Relaxed structures from a DFT study of these cases:
- the reaction HfCp2Me2 → C12H15Hf* + H* (by C-H scission; HfCp2Me2 = bis(cyclopentadienyl)dimethylhafnium) on bare W(110)
- the reaction HfCp2Me2 → Hf(C5H5)2Me* + Me* (HfCp2Me2 = bis(cyclopentadienyl)dimethylhafnium) on bare W(110)
- bis(cyclopentadienyl)dimethylhafnium adsorbed on bare W(110)

They can include metastable forms and reference structures, such as a clean host or a free molecule. Learned potentials proposed many of the starting structures, and made any amorphous part.

A slab (C12H16HfW64), relaxed in r2SCAN+rVV10 with the first 32 atoms held:
93
Lattice="10.9511 0 0 -3.6504 10.3248 0 0 0 27.5" pbc="T T F"
W 0.913 1.291 6
W 3.65 1.291 6
W 6.388 1.291 6
W 9.126 1.291 6
W 0 3.872 6
W 2.738 3.872 6
W 5.476 3.872 6
W 8.213 3.872 6
W -0.913 6.453 6
W 1.825 6.453 6
W 4.563 6.453 6
W 7.301 6.453 6
W -1.825 9.034 6
W 0.913 9.034 6
W 3.65 9.034 6
W 6.388 9.034 6
W 0 0 8.235
W 2.738 0 8.235
W 5.476 0 8.235
W 8.213 0 8.235
W -0.913 2.581 8.235
W 1.825 2.581 8.235
W 4.563 2.581 8.235
W 7.301 2.581 8.235
W -1.825 5.162 8.235
W 0.913 5.162 8.235
W 3.65 5.162 8.235
W 6.388 5.162 8.235
W -2.738 7.744 8.235
W 0 7.744 8.235
W 2.738 7.744 8.235
W 5.476 7.744 8.235
W 3.657 9.046 10.45
W 0.913 1.29 10.478
W 3.645 1.295 10.473
W 6.38 1.299 10.479
W 9.121 1.294 10.477
W -0.003 3.861 10.469
W 2.743 3.864 10.499
W 5.465 3.875 10.495
W 8.209 3.871 10.484
W -0.912 6.447 10.479
W 1.831 6.448 10.474
W 7.3 6.449 10.473
W 4.557 6.462 10.47
W -1.827 9.03 10.476
W 0.922 9.029 10.474
W 6.395 9.038 10.477
W -0.001 0.006 12.635
W -0.908 2.589 12.627
W 7.334 2.565 12.646
W -1.81 5.182 12.64
W 5.47 7.748 12.609
W 8.211 7.748 12.644
W -0.051 7.774 12.637
W -0.917 10.319 12.623
W 1.817 10.27 12.594
W 4.555 10.307 12.626
W 1.849 2.579 12.693
W 3.66 5.148 12.718
W 0.901 5.195 12.658
W 6.387 5.183 12.651
W 2.734 7.706 12.665
W 4.554 2.61 12.759
H 5.445 1.563 14.141
C 2.429 6.029 14.396
H 1.315 5.757 14.554
H 2.385 7.191 14.558
H 1.227 2.304 14.757
H 6.61 2.755 14.908
C 5.564 2.391 14.985
H 6.983 5.538 14.991
H 4.89 7.162 15.431
H 2.736 5.845 15.452
C 1.932 2.609 15.551
Hf 4.089 4.016 15.603
H 3.309 0.877 15.697
H 5.596 1.613 15.76
C 6.234 5.427 15.778
C 5.174 6.316 16.044
C 2.919 1.785 16.134
H 0.949 4.465 16.287
C 1.696 3.699 16.431
C 6.272 4.466 16.822
H 6.998 3.676 16.927
C 4.535 5.899 17.231
C 3.305 2.366 17.358
C 2.53 3.537 17.552
C 5.236 4.766 17.724
H 3.698 6.389 17.705
H 4.054 1.979 18.032
H 2.57 4.193 18.407
H 5.019 4.232 18.635

A slab (C12H16HfW64), relaxed in r2SCAN+rVV10 with the first 32 atoms held:
93
Lattice="10.9511 0 0 -3.6504 10.3248 0 0 0 27.5" pbc="T T F"
W 0.913 1.291 6
W 3.65 1.291 6
W 6.388 1.291 6
W 9.126 1.291 6
W 0 3.872 6
W 2.738 3.872 6
W 5.476 3.872 6
W 8.213 3.872 6
W -0.913 6.453 6
W 1.825 6.453 6
W 4.563 6.453 6
W 7.301 6.453 6
W -1.825 9.034 6
W 0.913 9.034 6
W 3.65 9.034 6
W 6.388 9.034 6
W 0 0 8.235
W 2.738 0 8.235
W 5.476 0 8.235
W 8.213 0 8.235
W -0.913 2.581 8.235
W 1.825 2.581 8.235
W 4.563 2.581 8.235
W 7.301 2.581 8.235
W -1.825 5.162 8.235
W 0.913 5.162 8.235
W 3.65 5.162 8.235
W 6.388 5.162 8.235
W -2.738 7.744 8.235
W 0 7.744 8.235
W 2.738 7.744 8.235
W 5.476 7.744 8.235
W 0.908 1.282 10.48
W 3.636 1.3 10.482
W 6.373 1.303 10.481
W 9.115 1.28 10.452
W 0.013 3.884 10.475
W 2.742 3.886 10.483
W 5.483 3.878 10.462
W 8.23 3.872 10.489
W -0.903 6.437 10.498
W 7.317 6.444 10.477
W 1.829 6.464 10.47
W 4.565 6.466 10.478
W -1.833 9.023 10.468
W 0.899 9.043 10.482
W 3.634 9.048 10.459
W 6.379 9.028 10.479
W 5.459 0.005 12.644
W 8.18 0.021 12.633
W 9.994 2.511 12.64
W 7.23 2.612 12.632
W 3.689 5.209 12.62
W 6.395 5.17 12.623
W 5.498 7.741 12.617
W 8.214 7.735 12.635
W -0.056 7.781 12.636
W 2.709 7.761 12.64
W 7.296 10.276 12.628
W 2.734 0.014 12.692
W 1.836 2.587 12.735
W 4.54 2.602 12.692
W 0.921 5.176 12.738
W -1.768 5.097 12.801
C 2.523 6.155 14.301
C 9.752 1.058 14.382
H 10.445 0.144 14.555
H 3.01 0.348 14.62
H 8.714 0.625 14.607
C 2.316 1.288 14.642
C 3.113 2.541 14.639
H 4.253 2.326 14.673
H 1.552 5.687 14.695
H 2.519 7.203 14.713
H 8.418 5.562 14.786
H 3.324 5.637 14.863
Hf -0.017 3.439 15.082
H 9.919 1.465 15.423
C 9.088 5.005 15.486
C 1.451 1.343 15.828
C 2.611 3.327 15.783
H 7.905 3.162 15.875
H -0.28 6.505 15.924
H 0.906 0.495 16.217
C 8.723 3.809 16.162
H 3.064 4.234 16.154
C -0.756 5.571 16.181
C 1.773 2.502 16.552
C 9.632 3.605 17.223
C -0.41 4.703 17.233
H 1.409 2.734 17.543
H 9.621 2.78 17.921
H 0.4 4.851 17.931

A slab (C12H16HfW64), relaxed in r2SCAN+rVV10 with the first 32 atoms held:
93
Lattice="10.9511 0 0 -3.6504 10.3248 0 0 0 27.5" pbc="T T F"
W 0.913 1.291 6
W 3.65 1.291 6
W 6.388 1.291 6
W 9.126 1.291 6
W 0 3.872 6
W 2.738 3.872 6
W 5.476 3.872 6
W 8.213 3.872 6
W -0.913 6.453 6
W 1.825 6.453 6
W 4.563 6.453 6
W 7.301 6.453 6
W -1.825 9.034 6
W 0.913 9.034 6
W 3.65 9.034 6
W 6.388 9.034 6
W 0 0 8.235
W 2.738 0 8.235
W 5.476 0 8.235
W 8.213 0 8.235
W -0.913 2.581 8.235
W 1.825 2.581 8.235
W 4.563 2.581 8.235
W 7.301 2.581 8.235
W -1.825 5.162 8.235
W 0.913 5.162 8.235
W 3.65 5.162 8.235
W 6.388 5.162 8.235
W -2.738 7.744 8.235
W 0 7.744 8.235
W 2.738 7.744 8.235
W 5.476 7.744 8.235
W 0.916 1.299 10.463
W 3.652 1.291 10.478
W 6.399 1.283 10.481
W 9.135 1.287 10.486
W -0.004 3.875 10.482
W 2.738 3.872 10.487
W 5.475 3.87 10.478
W 8.209 3.875 10.464
W 4.556 6.447 10.463
W -0.914 6.454 10.469
W 1.821 6.456 10.482
W 7.287 6.462 10.482
W -1.838 9.044 10.481
W 0.908 9.037 10.464
W 3.657 9.026 10.486
W 6.377 9.041 10.476
W 2.752 0.011 12.625
W -0.911 2.618 12.61
W 1.826 2.584 12.635
W 7.3 2.597 12.636
W 6.383 5.147 12.625
W 0.909 5.165 12.649
W 3.647 5.161 12.635
W 9.112 5.169 12.641
W -2.693 7.714 12.627
W 2.704 7.731 12.61
W -0.011 7.757 12.641
W 1.811 10.32 12.637
W 8.189 0.018 12.725
W 4.558 2.585 12.652
W 0.01 0.019 12.75
W 5.462 7.728 12.751
C 7.119 8.519 14.54
C 9.378 0.081 14.812
H 8 7.901 14.807
C 4.873 9.187 14.813
C 5.745 7.982 14.872
C 7.158 9.994 14.869
H 9.054 1.011 15.255
H 3.886 9.176 15.252
H 0.622 0.167 15.461
H 5.537 7.095 15.464
H -1.436 8.499 16.541
H 7.983 6.291 16.558
Hf 6.418 9.016 16.967
C 7.964 7.082 17.296
C -2.177 8.247 17.288
H 8.95 1.193 17.518
H -0.259 1.451 17.478
H 4.076 7.442 17.514
H 3.671 9.157 17.506
C 9.912 0.754 17.807
C 4.435 8.434 17.812
C 7.142 7.131 18.444
C -2.502 9.012 18.431
H 6.401 6.399 18.727
H -2.075 9.965 18.699
H 9.939 0.746 18.901
H 4.457 8.443 18.907
C 7.438 8.325 19.141
H 6.95 8.671 20.039

A slab (C12H16HfW64), relaxed in r2SCAN+rVV10 with the first 32 atoms held:
93
Lattice="10.9511 0 0 -3.6504 10.3248 0 0 0 27.5" pbc="T T F"
W 0.913 1.291 6
W 3.65 1.291 6
W 6.388 1.291 6
W 9.126 1.291 6
W 0 3.872 6
W 2.738 3.872 6
W 5.476 3.872 6
W 8.213 3.872 6
W -0.913 6.453 6
W 1.825 6.453 6
W 4.563 6.453 6
W 7.301 6.453 6
W -1.825 9.034 6
W 0.913 9.034 6
W 3.65 9.034 6
W 6.388 9.034 6
W 0 0 8.235
W 2.738 0 8.235
W 5.476 0 8.235
W 8.213 0 8.235
W -0.913 2.581 8.235
W 1.825 2.581 8.235
W 4.563 2.581 8.235
W 7.301 2.581 8.235
W -1.825 5.162 8.235
W 0.913 5.162 8.235
W 3.65 5.162 8.235
W 6.388 5.162 8.235
W -2.738 7.744 8.235
W 0 7.744 8.235
W 2.738 7.744 8.235
W 5.476 7.744 8.235
W 0.909 1.273 10.461
W 3.645 1.292 10.48
W 6.38 1.296 10.48
W 9.117 1.29 10.483
W -0.004 3.862 10.465
W 2.718 3.873 10.48
W 5.461 3.876 10.48
W 8.209 3.876 10.468
W -0.895 6.441 10.488
W 1.837 6.445 10.5
W 4.569 6.472 10.451
W 7.306 6.452 10.47
W -1.823 9.033 10.476
W 0.91 9.037 10.48
W 3.641 9.044 10.485
W 6.387 9.038 10.484
W 0.004 0.015 12.637
W 2.729 0.015 12.64
W 7.274 2.595 12.648
W 9.999 2.58 12.613
W 9.12 5.15 12.642
W 6.414 5.175 12.628
W -2.731 7.75 12.644
W -0.022 7.764 12.639
W 5.496 7.766 12.608
W 5.46 0.014 12.652
W 8.203 0.003 12.652
W 1.802 2.585 12.662
W 4.572 2.577 12.66
W 3.713 5.22 12.696
W 2.726 7.767 12.656
W 0.856 5.15 12.805
C 3.313 3.69 14.512
C 1.768 3.703 14.641
C 2.627 5.963 14.655
H 3.887 2.833 14.902
C 3.794 5.073 14.854
C 1.372 5.162 14.883
H 2.66 6.983 15.049
H 1.248 2.943 15.235
H 4.737 5.325 15.322
H 0.63 5.437 15.625
H 5.617 3.3 16.495
H 3.769 1.375 16.808
Hf 2.629 4.316 16.892
H -0.23 4.155 17.078
C 4.874 3.258 17.28
H 1.723 6.948 17.288
C 3.896 2.243 17.442
H 0.419 2.593 17.552
C 0.598 3.672 17.608
H 3.465 6.946 17.567
C 2.545 6.375 17.734
C 4.704 4.199 18.318
H 5.278 5.102 18.457
C 3.138 2.553 18.596
H 0.504 3.944 18.666
H 2.378 6.361 18.815
H 2.318 1.975 18.988
C 3.631 3.763 19.13
H 3.241 4.279 19.993

A slab (C12H16HfW64), relaxed in r2SCAN+rVV10 with the first 32 atoms held:
93
Lattice="10.9511 0 0 -3.6504 10.3248 0 0 0 27.5" pbc="T T F"
W 0.913 1.291 6
W 3.65 1.291 6
W 6.388 1.291 6
W 9.126 1.291 6
W 0 3.872 6
W 2.738 3.872 6
W 5.476 3.872 6
W 8.213 3.872 6
W -0.913 6.453 6
W 1.825 6.453 6
W 4.563 6.453 6
W 7.301 6.453 6
W -1.825 9.034 6
W 0.913 9.034 6
W 3.65 9.034 6
W 6.388 9.034 6
W 0 0 8.235
W 2.738 0 8.235
W 5.476 0 8.235
W 8.213 0 8.235
W -0.913 2.581 8.235
W 1.825 2.581 8.235
W 4.563 2.581 8.235
W 7.301 2.581 8.235
W -1.825 5.162 8.235
W 0.913 5.162 8.235
W 3.65 5.162 8.235
W 6.388 5.162 8.235
W -2.738 7.744 8.235
W 0 7.744 8.235
W 2.738 7.744 8.235
W 5.476 7.744 8.235
W -0.014 3.858 10.446
W 0.91 1.283 10.476
W 3.643 1.289 10.477
W 6.372 1.294 10.473
W 9.118 1.288 10.478
W 2.735 3.873 10.49
W 5.453 3.878 10.502
W 8.198 3.872 10.473
W -0.894 6.449 10.471
W 1.835 6.446 10.482
W 4.566 6.455 10.495
W 7.307 6.456 10.468
W -1.814 9.034 10.484
W 0.919 9.029 10.482
W 3.67 9.047 10.451
W 6.391 9.031 10.474
W 5.483 -0.001 12.61
W 8.221 0.014 12.626
W -0.865 2.555 12.621
W 1.814 2.579 12.63
W 9.106 5.143 12.635
W -2.718 7.738 12.607
W 2.782 7.783 12.644
W -3.643 10.316 12.645
W -0.903 10.311 12.632
W 4.524 2.596 12.721
W 7.339 2.578 12.653
W 0.863 5.119 12.663
W 6.364 5.165 12.699
W -0.018 7.733 12.678
W 5.479 7.731 12.689
W 3.621 5.196 12.793
C 1.684 6.508 14.033
H 1.473 7.713 14.176
C 7.592 4.315 14.401
H 4.465 1.657 14.546
H 7.837 3.185 14.507
H 8.644 4.772 14.579
H 3.637 5.14 14.633
H 5.509 8.224 14.806
H 1.716 6.213 15.084
C 4.617 2.48 15.31
H 7.351 4.441 15.509
Hf 5.293 4.864 15.468
H 2.541 3.223 15.648
C 5.555 7.425 15.565
H 7.728 7.012 15.703
H 6.702 2.026 15.94
C 3.548 3.106 16.02
C 6.736 6.902 16.122
C 5.754 2.49 16.171
H 3.437 7.342 16.241
C 4.464 7.052 16.394
C 4.036 3.522 17.267
C 6.39 6.201 17.301
C 5.403 3.149 17.362
C 4.991 6.325 17.485
H 3.457 4.022 18.027
H 7.081 5.705 17.967
H 6.051 3.32 18.208
H 4.431 5.947 18.323

A slab (C12H16HfW64), relaxed in r2SCAN+rVV10 with the first 32 atoms held:
93
Lattice="10.9511 0 0 -3.6504 10.3248 0 0 0 27.5" pbc="T T F"
W 0.913 1.291 6
W 3.65 1.291 6
W 6.388 1.291 6
W 9.126 1.291 6
W 0 3.872 6
W 2.738 3.872 6
W 5.476 3.872 6
W 8.213 3.872 6
W -0.913 6.453 6
W 1.825 6.453 6
W 4.563 6.453 6
W 7.301 6.453 6
W -1.825 9.034 6
W 0.913 9.034 6
W 3.65 9.034 6
W 6.388 9.034 6
W 0 0 8.235
W 2.738 0 8.235
W 5.476 0 8.235
W 8.213 0 8.235
W -0.913 2.581 8.235
W 1.825 2.581 8.235
W 4.563 2.581 8.235
W 7.301 2.581 8.235
W -1.825 5.162 8.235
W 0.913 5.162 8.235
W 3.65 5.162 8.235
W 6.388 5.162 8.235
W -2.738 7.744 8.235
W 0 7.744 8.235
W 2.738 7.744 8.235
W 5.476 7.744 8.235
W 0.908 1.294 10.483
W 3.645 1.285 10.463
W 6.375 1.3 10.482
W 9.124 1.292 10.469
W -0.006 3.875 10.464
W 2.743 3.862 10.484
W 5.465 3.879 10.477
W 8.199 3.882 10.483
W 1.836 6.446 10.481
W 4.573 6.449 10.486
W -0.912 6.453 10.479
W 7.305 6.461 10.462
W -1.825 9.035 10.487
W 0.912 9.032 10.478
W 3.647 9.038 10.463
W 6.384 9.037 10.482
W 8.199 0.005 12.639
W 10.948 0.003 12.65
W 1.79 2.567 12.607
W 7.338 2.551 12.632
W 10.028 2.594 12.641
W -1.814 5.172 12.627
W 0.898 5.159 12.635
W -2.736 7.748 12.635
W 2.736 7.762 12.636
W 5.478 7.78 12.609
W -0.915 10.323 12.635
W 1.82 10.307 12.624
W 4.552 2.568 12.746
W 3.625 5.182 12.721
W -0.005 7.748 12.653
W 6.401 5.183 12.754
C 6.198 3.342 14.55
C 3.94 3.997 14.801
C 4.788 5.23 14.793
H 7.071 2.739 14.87
C 4.834 2.81 14.886
C 6.222 4.812 14.87
H 2.936 3.988 15.202
H 4.456 6.158 15.238
H 4.616 1.878 15.39
H 6.959 5.29 15.504
H 2.637 2.11 16.785
H 8.036 3.586 16.83
Hf 5.226 3.977 16.985
H 6.088 6.707 16.977
H 7.32 2.107 17.474
C 7.254 3.201 17.495
C 3.21 2.568 17.579
C 5.485 6.099 17.659
H 2.239 4.56 17.809
H 4.542 6.635 17.819
H 4.742 1.02 18.039
C 3.001 3.858 18.117
C 4.315 1.991 18.241
H 7.52 3.507 18.512
H 6.002 6.096 18.627
C 3.962 4.066 19.137
C 4.774 2.914 19.211
H 4.06 4.953 19.74
H 5.607 2.765 19.878

A slab (C12H16HfW64), relaxed in r2SCAN+rVV10 with the first 32 atoms held:
93
Lattice="10.9511 0 0 -3.6504 10.3248 0 0 0 27.5" pbc="T T F"
W 0.913 1.291 6
W 3.65 1.291 6
W 6.388 1.291 6
W 9.126 1.291 6
W 0 3.872 6
W 2.738 3.872 6
W 5.475 3.872 6
W 8.213 3.872 6
W -0.913 6.453 6
W 1.825 6.453 6
W 4.563 6.453 6
W 7.301 6.453 6
W -1.825 9.034 6
W 0.913 9.034 6
W 3.65 9.034 6
W 6.388 9.034 6
W 0 0 8.235
W 2.738 0 8.235
W 5.476 0 8.235
W 8.213 0 8.235
W -0.913 2.581 8.235
W 1.825 2.581 8.235
W 4.563 2.581 8.235
W 7.301 2.581 8.235
W -1.825 5.162 8.235
W 0.913 5.162 8.235
W 3.65 5.162 8.235
W 6.388 5.162 8.235
W -2.738 7.744 8.235
W 0 7.744 8.235
W 2.738 7.744 8.235
W 5.475 7.744 8.235
W 0.933 1.283 10.481
W 3.657 1.308 10.491
W 6.383 1.301 10.468
W 9.13 1.295 10.462
W 0.018 3.864 10.483
W 2.739 3.869 10.483
W 5.478 3.89 10.469
W 8.214 3.874 10.469
W -0.908 6.443 10.471
W 1.817 6.453 10.487
W 4.559 6.454 10.482
W 7.293 6.463 10.489
W -1.825 9.023 10.465
W 0.896 9.045 10.49
W 3.64 9.042 10.474
W 6.38 9.043 10.454
W 7.298 2.601 12.604
W 10.024 2.576 12.603
W -1.82 5.16 12.637
W 0.93 5.193 12.634
W 8.19 7.722 12.59
W 2.688 7.771 12.623
W 4.574 10.315 12.602
W 7.254 10.307 12.603
W 5.484 0.037 12.735
W 4.568 2.6 12.679
W 6.4 5.144 12.657
W 3.644 5.201 12.673
W 0.012 7.745 12.702
W 5.441 7.746 12.68
W -0.958 10.269 12.695
W 1.852 2.545 12.782
C 5.183 6.015 14.372
H 0.88 3.125 14.474
H 2.892 10.034 14.458
C -0.964 9.088 14.616
H -0.366 8.109 14.698
H 4.197 5.63 14.753
H 5.218 7.072 14.758
H -1.981 8.801 14.923
H 5.957 5.469 14.95
H 6.541 2.384 15.132
C 5.837 0.24 15.183
Hf 3.578 1.145 15.216
C 1.526 2.534 15.217
H 0.417 0.613 15.405
C 6.01 1.593 15.645
H -0.568 9.472 15.616
C 1.117 1.319 15.83
H 2.862 4.157 15.956
C 2.415 3.19 16.126
H 1.384 8.779 16.24
C 1.583 9.841 16.254
C 5.455 1.688 16.927
C 1.808 1.181 17.047
C 2.574 2.364 17.247
C 4.973 0.408 17.306
H 5.419 2.586 17.525
H 1.717 0.357 17.74
H 3.181 2.577 18.112
H 4.491 0.162 18.24

A slab (C12H16HfW64), relaxed in r2SCAN+rVV10 with the first 32 atoms held:
93
Lattice="10.9511 0 0 -3.6504 10.3248 0 0 0 27.5" pbc="T T F"
W 0.913 1.291 6
W 3.65 1.291 6
W 6.388 1.291 6
W 9.126 1.291 6
W 0 3.872 6
W 2.738 3.872 6
W 5.476 3.872 6
W 8.213 3.872 6
W -0.913 6.453 6
W 1.825 6.453 6
W 4.563 6.453 6
W 7.301 6.453 6
W -1.825 9.034 6
W 0.913 9.034 6
W 3.65 9.034 6
W 6.388 9.034 6
W 0 0 8.235
W 2.738 0 8.235
W 5.476 0 8.235
W 8.213 0 8.235
W -0.913 2.581 8.235
W 1.825 2.581 8.235
W 4.563 2.581 8.235
W 7.301 2.581 8.235
W -1.825 5.162 8.235
W 0.913 5.162 8.235
W 3.65 5.162 8.235
W 6.388 5.162 8.235
W -2.738 7.744 8.235
W 0 7.744 8.235
W 2.738 7.744 8.235
W 5.476 7.744 8.235
W 0.911 1.271 10.483
W 3.637 1.298 10.466
W 6.383 1.297 10.482
W 9.114 1.299 10.476
W 0.023 3.859 10.495
W 2.743 3.869 10.469
W 5.477 3.883 10.46
W 8.201 3.877 10.49
W -0.905 6.444 10.462
W 1.832 6.45 10.469
W 4.573 6.46 10.475
W 7.299 6.463 10.477
W -1.836 9.016 10.455
W 0.903 9.043 10.482
W 3.648 9.037 10.482
W 6.375 9.051 10.475
W 8.196 0.021 12.645
W 10.916 0.013 12.625
W 4.568 2.584 12.64
W 10.017 2.583 12.647
W 0.91 5.171 12.647
W -2.718 7.748 12.573
W 0.005 7.712 12.63
W 2.709 7.759 12.633
W 5.498 0 12.66
W 7.24 2.633 12.728
W -1.811 5.18 12.653
W 3.607 5.183 12.699
W 6.378 5.235 12.717
W 5.442 7.759 12.672
W -0.94 10.266 12.706
W 1.793 2.561 12.785
H 8.782 3.5 13.752
C 4.08 0.914 14.473
C 6.08 6.416 14.644
C 3.683 2.372 14.654
H 5.65 7.489 14.657
C 2.92 0.068 14.83
C 1.779 0.963 14.848
H 5.063 0.561 14.853
C 2.227 2.35 14.928
C 3.111 5.41 14.951
Hf 5.244 3.987 15.051
H 2.042 5.178 15.068
H 0.809 0.65 15.23
H 7.039 6.554 15.15
H 3.227 6.446 15.288
H -0.652 9.5 15.436
H 5.382 6.085 15.466
H 1.722 3.058 15.574
H 7.387 1.734 15.701
H 3.476 4.807 15.845
H 8.243 4.26 16.018
C 6.868 2.515 16.239
C 7.329 3.85 16.42
C 5.642 2.382 16.935
H 5.04 1.49 17.004
C 6.389 4.526 17.228
C 5.335 3.628 17.532
H 6.454 5.555 17.549
H 4.469 3.844 18.14

A slab (C12H16HfW64), relaxed in r2SCAN+rVV10 with the first 32 atoms held:
93
Lattice="10.9511 0 0 -3.6504 10.3248 0 0 0 27.5" pbc="T T F"
W 0.913 1.291 6
W 3.65 1.291 6
W 6.388 1.291 6
W 9.126 1.291 6
W 0 3.872 6
W 2.738 3.872 6
W 5.476 3.872 6
W 8.213 3.872 6
W -0.913 6.453 6
W 1.825 6.453 6
W 4.563 6.453 6
W 7.301 6.453 6
W -1.825 9.034 6
W 0.913 9.034 6
W 3.65 9.034 6
W 6.388 9.034 6
W 0 0 8.235
W 2.738 0 8.235
W 5.476 0 8.235
W 8.213 0 8.235
W -0.913 2.581 8.235
W 1.825 2.581 8.235
W 4.563 2.581 8.235
W 7.301 2.581 8.235
W -1.825 5.162 8.235
W 0.913 5.162 8.235
W 3.65 5.162 8.235
W 6.388 5.162 8.235
W -2.738 7.744 8.235
W 0 7.744 8.235
W 2.738 7.744 8.235
W 5.476 7.744 8.235
W 5.482 3.905 10.447
W -1.854 9.016 10.447
W 0.905 1.283 10.488
W 3.647 1.293 10.475
W 6.378 1.301 10.471
W 9.125 1.274 10.467
W 0.014 3.861 10.479
W 2.741 3.881 10.487
W 8.24 3.867 10.491
W -0.899 6.429 10.49
W 7.312 6.445 10.481
W 1.84 6.459 10.467
W 4.568 6.467 10.476
W 0.899 9.041 10.471
W 6.377 9.024 10.475
W 3.622 9.055 10.493
W 8.151 0.008 12.6
W 4.594 2.624 12.647
W 7.292 2.589 12.604
W 6.394 5.162 12.612
W -2.734 7.74 12.612
W -0.011 7.749 12.604
W 5.478 7.741 12.63
W 2.708 7.801 12.6
W 10.021 2.524 12.724
W 1.857 2.559 12.749
W -1.763 5.119 12.744
W 0.96 5.198 12.723
W 3.658 5.192 12.67
W -0.942 10.282 12.65
W 7.275 10.308 12.669
W 5.379 0.068 12.797
H 10.565 0.246 14.657
C 3.799 0.286 14.697
C 2.378 0.753 14.733
C 10.217 1.342 14.663
C 4.655 1.504 14.7
C 3.737 2.683 14.736
C 2.139 5.413 14.662
H 3.287 5.455 14.657
C 2.323 2.235 14.928
Hf 0.229 3.711 15.011
H 9.234 1.23 15.125
H 1.912 6.377 15.122
H 8.531 5.578 15.203
H 1.679 0.138 15.286
H 5.537 1.535 15.33
H 4.081 3.551 15.285
H 0.415 9.773 15.332
H -0.064 1.636 15.528
H 2.086 4.684 15.528
H 1.902 2.531 15.934
C -1.709 5.079 15.862
H 8.299 3.094 16.169
H -0.158 6.634 16.164
C 9.096 3.782 16.408
C -0.537 5.653 16.406
C -0.768 3.547 17.285
C 0.051 4.71 17.283
H -0.606 2.657 17.875
H 0.945 4.857 17.872
